Relaxed structures from a DFT study of gaseous HfCl3(StBu); name: (tert-butanethiolato)trichlorohafnium

They can include metastable forms and fragments. An ion may have rearranged or come apart. Learned potentials proposed many of the starting structures.

The neutral form of HfCl3(StBu) (4 C, 3 Cl, 9 H, 1 Hf and 1 S atoms, singlet), relaxed in ωB97X-D3(BJ):
18
pbc="F F F"
Hf 2.525 -0.826 -0.683
Cl 2.679 -2.678 0.73
Cl 3.324 1.092 0.38
Cl 3.779 -1.242 -2.585
C -2.096 -0.358 -0.342
C -0.665 0.139 -0.118
C -0.117 -0.415 1.199
C -0.614 1.668 -0.127
S 0.332 -0.482 -1.554
H -2.136 -1.457 -0.352
H -2.747 0.009 0.469
H -2.494 0.011 -1.299
H -0.117 -1.514 1.208
H -0.738 -0.065 2.04
H 0.905 -0.05 1.411
H 0.412 2.035 0.027
H -1.25 2.066 0.682
H -0.982 2.067 -1.084

The cation of HfCl3(StBu) (4 C, 3 Cl, 9 H, 1 Hf and 1 S atoms, charge +1, doublet), relaxed in ωB97X-D3(BJ):
18
pbc="F F F"
Hf 0.332 -2.054 -1.974
Cl 0.526 -4.316 -1.811
Cl 2.341 -1.062 -2.456
Cl -1.435 -1.446 -3.294
C -1.181 0.714 1.702
C -0.175 0.295 0.625
C -0.463 0.957 -0.722
C 1.279 0.544 1.088
S -0.253 -1.524 0.497
H -0.979 0.217 2.661
H -2.215 0.494 1.396
H -1.095 1.802 1.852
H 0.289 0.695 -1.488
H -0.4 2.05 -0.603
H -1.472 0.722 -1.091
H 1.5 0.045 2.043
H 2.019 0.237 0.333
H 1.382 1.631 1.241

The anion of HfCl3(StBu) (4 C, 3 Cl, 9 H, 1 Hf and 1 S atoms, charge -1, doublet), relaxed in ωB97X-D3(BJ):
18
pbc="F F F"
Hf 2.092 -0.919 -1.656
Cl 2.209 -3.109 -0.625
Cl 3.107 1.178 -0.951
Cl 3.292 -1.304 -3.717
C -2.09 -0.296 0.464
C -0.673 0.192 0.147
C 0.322 -0.434 1.13
C -0.607 1.719 0.233
S -0.267 -0.324 -1.583
H -2.146 -1.395 0.399
H -2.39 0.011 1.483
H -2.814 0.122 -0.254
H 0.319 -1.532 1.054
H 0.07 -0.155 2.169
H 1.349 -0.072 0.947
H 0.405 2.076 -0.011
H -0.867 2.064 1.251
H -1.311 2.177 -0.48

The neutral form of HfCl2(StBu) (4 C, 2 Cl, 9 H, 1 Hf and 1 S atoms, doublet), relaxed in ωB97X-D3(BJ):
17
pbc="F F F"
Hf 0.745 2.911 0.155
Cl 2.361 2.496 -1.49
Cl 0.39 5.015 1.1
C -0.553 -0.284 -1.337
C -0.305 -0.414 0.168
C 1.144 -0.816 0.453
C -1.268 -1.439 0.776
S -0.688 1.196 1.01
H -0.407 -1.263 -1.824
H -1.579 0.056 -1.541
H 0.148 0.426 -1.805
H 1.337 -0.859 1.535
H 1.858 -0.11 -0.001
H 1.344 -1.812 0.024
H -1.115 -1.528 1.862
H -2.315 -1.151 0.598
H -1.095 -2.426 0.318

The cation of HfCl2(StBu) (4 C, 2 Cl, 9 H, 1 Hf and 1 S atoms, charge +1, singlet), relaxed in ωB97X-D3(BJ):
17
pbc="F F F"
Hf 0.884 2.094 0.347
Cl 1.772 2.954 -1.582
Cl 1.372 3.218 2.277
C -0.531 -0.619 -1.527
C -0.454 -0.207 -0.056
C 1.047 -0.259 0.401
C -1.224 -1.164 0.868
S -1.328 1.454 0.147
H -0.114 -1.63 -1.664
H -1.579 -0.63 -1.859
H 0.018 0.081 -2.178
H 1.232 0.068 1.456
H 1.802 0.166 -0.318
H 1.366 -1.311 0.416
H -1.139 -0.863 1.922
H -2.289 -1.166 0.599
H -0.835 -2.188 0.752

The anion of HfCl2(StBu) (4 C, 2 Cl, 9 H, 1 Hf and 1 S atoms, charge -1, singlet), relaxed in ωB97X-D3(BJ):
17
pbc="F F F"
Hf -0.49 3.015 0.565
Cl 1.633 3.769 1.391
Cl -2.643 3.812 1.242
C 0.281 -1.395 -1.513
C 0.03 -0.41 -0.365
C -1.169 -0.88 0.466
C 1.282 -0.319 0.516
S -0.338 1.226 -1.137
H -0.602 -1.464 -2.169
H 0.502 -2.402 -1.115
H 1.134 -1.067 -2.128
H -2.08 -0.918 -0.153
H -0.981 -1.89 0.877
H -1.355 -0.188 1.301
H 1.113 0.36 1.367
H 1.546 -1.317 0.913
H 2.137 0.069 -0.059
